Relaxed structures: I41/amd Sn(101) on P6/mmm BaAg5(10-10)

4 cells of Sn(101) on 3 of BaAg5(10-10), with [010] along [1-210]; the film is strained by +2.4% and −0.2% in the plane and −0.9% along its normal. The learned potential PET-MAD placed the film on the substrate, for up to three pairs of terminations. DFT then relaxed up to 6 Å on each side of the interface, with the rest of the substrate held and the rest of the film rigid, and the same atoms of each slab alone.

The interface (Ag45Ba9Sn40), relaxed in r2SCAN+rVV10:
94
Lattice="0 5.8249 0 -13.6218 0 0 0 0 40.32" pbc="T T F"
Ag -9.086 0.002 6.648
Ag -4.546 0.002 6.648
Ag -0.005 0.002 6.648
Ag -11.355 1.421 7.397
Ag -6.814 1.421 7.397
Ag -2.274 1.421 7.397
Ag -11.355 4.408 7.396
Ag -6.814 4.408 7.396
Ag -2.274 4.408 7.396
Ag -9.086 2.915 7.993
Ag -4.545 2.915 7.993
Ag -0.004 2.915 7.993
Ba -9.088 0 9.837
Ba -4.547 0 9.837
Ba -0.006 0 9.837
Ag -11.353 2.914 9.831
Ag -6.812 2.914 9.831
Ag -2.272 2.914 9.831
Ag -9.081 2.913 11.502
Ag -4.541 2.913 11.502
Ag 0 2.913 11.502
Ag -11.351 1.456 12.343
Ag -6.811 1.456 12.343
Ag -2.27 1.456 12.343
Ag -11.351 4.369 12.343
Ag -6.811 4.369 12.343
Ag -2.27 4.369 12.343
Ag -9.081 0 13.184
Ag -4.541 0 13.184
Ag 0 0 13.184
Ag -11.351 0 14.865
Ag -6.811 0 14.865
Ag -2.27 0 14.865
Ba -9.081 2.913 14.865
Ba -4.541 2.913 14.865
Ba 0 2.913 14.865
Ag -9.095 0.011 16.54
Ag -13.613 5.823 16.536
Ag -4.545 5.808 16.531
Ag -11.371 1.366 17.447
Ag -6.772 1.442 17.403
Ag -2.293 1.498 17.355
Ag -11.335 4.297 17.42
Ag -6.877 4.371 17.367
Ag -2.24 4.407 17.368
Ag -4.56 3.107 18.145
Ag -9.094 2.721 18.206
Ag -13.608 2.843 18.167
Ag -2.286 3.022 19.843
Ba -4.423 0.309 19.865
Ag -6.816 2.959 19.875
Ba -9.117 5.535 19.904
Ba -0.117 5.712 19.881
Ag -11.363 2.736 19.999
Sn -8.837 2.251 22.067
Sn -5.755 4.21 22.213
Sn -1.827 1.679 22.297
Sn -11.742 4.514 22.384
Sn -2.647 4.531 22.491
Sn -12.432 1.642 22.607
Sn -6.001 1.383 22.928
Sn -8.977 4.986 23.293
Sn -0.286 4.572 24.558
Sn -3.564 1.65 24.766
Sn -10.378 1.793 24.823
Sn -6.673 4.46 25.12
Sn -0.541 1.666 25.439
Sn -3.705 4.57 25.36
Sn -7.374 1.581 25.544
Sn -10.9 4.663 25.573
Sn -11.985 1.667 27.608
Sn -5.174 1.667 27.608
Sn -8.58 4.579 27.608
Sn -1.769 4.579 27.608
Sn -9.009 1.666 28.324
Sn -2.198 1.666 28.324
Sn -12.415 4.579 28.324
Sn -5.604 4.579 28.324
Sn -13.581 1.666 30.462
Sn -6.77 1.666 30.462
Sn -10.175 4.579 30.462
Sn -3.364 4.579 30.462
Sn -10.581 1.667 31.055
Sn -3.77 1.667 31.055
Sn -7.176 4.579 31.055
Sn -0.365 4.579 31.055
Sn -8.316 1.662 33.127
Sn -1.505 1.662 33.127
Sn -11.721 4.575 33.127
Sn -4.91 4.575 33.127
Sn -12.222 1.664 33.626
Sn -5.411 1.664 33.626
Sn -8.816 4.577 33.626
Sn -2.006 4.577 33.626

The strained slab of I41/amd Sn(101) alone (Sn40), relaxed in r2SCAN+rVV10:
40
Lattice="0 5.8249 0 -13.6218 0 0 0 0 25.6" pbc="T T F"
Sn -8.633 1.619 7.272
Sn -1.823 1.619 7.272
Sn -12.039 4.532 7.272
Sn -5.228 4.532 7.272
Sn -12.543 1.62 7.626
Sn -5.732 1.62 7.626
Sn -9.137 4.532 7.626
Sn -2.326 4.532 7.626
Sn -10.405 1.621 9.744
Sn -3.594 1.621 9.744
Sn -7 4.534 9.744
Sn -0.189 4.534 9.744
Sn -7.355 1.621 10.28
Sn -0.543 1.621 10.28
Sn -10.76 4.534 10.28
Sn -3.949 4.534 10.28
Sn -11.958 1.624 12.438
Sn -5.147 1.624 12.438
Sn -8.552 4.537 12.438
Sn -1.741 4.537 12.438
Sn -8.982 1.624 13.154
Sn -2.171 1.624 13.154
Sn -12.387 4.536 13.154
Sn -5.576 4.536 13.154
Sn -13.553 1.624 15.292
Sn -6.742 1.624 15.292
Sn -10.148 4.536 15.292
Sn -3.337 4.536 15.292
Sn -10.554 1.625 15.885
Sn -3.743 1.625 15.885
Sn -7.148 4.537 15.885
Sn -0.337 4.537 15.885
Sn -8.288 1.62 17.957
Sn -1.477 1.62 17.957
Sn -11.694 4.532 17.957
Sn -4.883 4.532 17.957
Sn -12.194 1.622 18.456
Sn -5.383 1.622 18.456
Sn -8.789 4.534 18.456
Sn -1.978 4.534 18.456

The interface (Ag45Ba9Sn40), relaxed in r2SCAN+rVV10:
94
Lattice="0 5.8249 0 -13.6218 0 0 0 0 40.32" pbc="T T F"
Ba -13.618 2.912 6.856
Ba -9.078 2.912 6.856
Ba -4.537 2.912 6.856
Ag -11.356 5.824 7.016
Ag -6.815 5.824 7.016
Ag -2.275 5.824 7.016
Ag -9.085 0.003 8.676
Ag -4.545 0.003 8.676
Ag -0.004 0.003 8.676
Ag -11.354 1.476 9.447
Ag -6.813 1.476 9.447
Ag -2.273 1.476 9.447
Ag -11.353 4.35 9.451
Ag -6.813 4.35 9.451
Ag -2.272 4.35 9.451
Ag -9.084 2.913 10.258
Ag -4.543 2.913 10.258
Ag -0.002 2.913 10.258
Ba -9.081 0 11.966
Ba -4.541 0 11.966
Ba 0 0 11.966
Ag -11.351 2.913 11.966
Ag -6.811 2.913 11.966
Ag -2.27 2.913 11.966
Ag -9.081 2.913 13.647
Ag -4.541 2.913 13.647
Ag 0 2.913 13.647
Ag -11.351 1.456 14.488
Ag -6.811 1.456 14.488
Ag -2.27 1.456 14.488
Ag -11.351 4.369 14.488
Ag -6.811 4.369 14.488
Ag -2.27 4.369 14.488
Ag -9.081 0 15.329
Ag -4.541 0 15.329
Ag 0 0 15.329
Ag -6.808 0.045 16.979
Ba -9.121 2.887 17.038
Ba -4.503 2.895 17.008
Ba -0.011 2.944 16.983
Ag -11.361 5.813 17.021
Ag -2.259 5.799 17.021
Ag -13.613 0.076 18.848
Ag -9.076 5.751 18.831
Ag -4.527 5.782 18.84
Ag -6.788 4.308 19.248
Ag -11.235 1.477 19.449
Ag -2.347 1.516 19.377
Ag -6.821 1.451 19.494
Ag -11.405 4.34 19.506
Ag -2.205 4.38 19.605
Ag -13.596 2.65 20.177
Ag -4.588 2.982 20.31
Ag -9.014 3.142 20.389
Sn -13.581 4.775 21.845
Sn -6.744 4.298 22.033
Sn -10.101 1.178 22.082
Sn -3.27 1.25 22.085
Sn -7.153 1.382 22.537
Sn -10.71 4.165 22.602
Sn -3.786 4.256 22.738
Sn -0.411 1.709 22.774
Sn -11.727 1.418 24.725
Sn -4.985 1.372 24.671
Sn -8.414 4.325 24.668
Sn -1.483 4.322 24.688
Sn -8.732 1.416 25.304
Sn -12.157 4.329 25.344
Sn -1.983 1.401 25.381
Sn -5.389 4.287 25.362
Sn -13.357 1.398 27.421
Sn -6.547 1.398 27.421
Sn -9.952 4.311 27.421
Sn -3.141 4.311 27.421
Sn -10.381 1.397 28.136
Sn -3.57 1.397 28.136
Sn -6.976 4.31 28.136
Sn -0.165 4.31 28.136
Sn -8.142 1.398 30.275
Sn -1.331 1.398 30.275
Sn -11.547 4.31 30.275
Sn -4.737 4.31 30.275
Sn -11.953 1.398 30.867
Sn -5.143 1.398 30.867
Sn -8.548 4.311 30.867
Sn -1.737 4.311 30.867
Sn -9.688 1.394 32.939
Sn -2.877 1.394 32.939
Sn -13.093 4.306 32.939
Sn -6.282 4.306 32.939
Sn -13.594 1.395 33.439
Sn -6.783 1.395 33.439
Sn -10.189 4.308 33.439
Sn -3.378 4.308 33.439
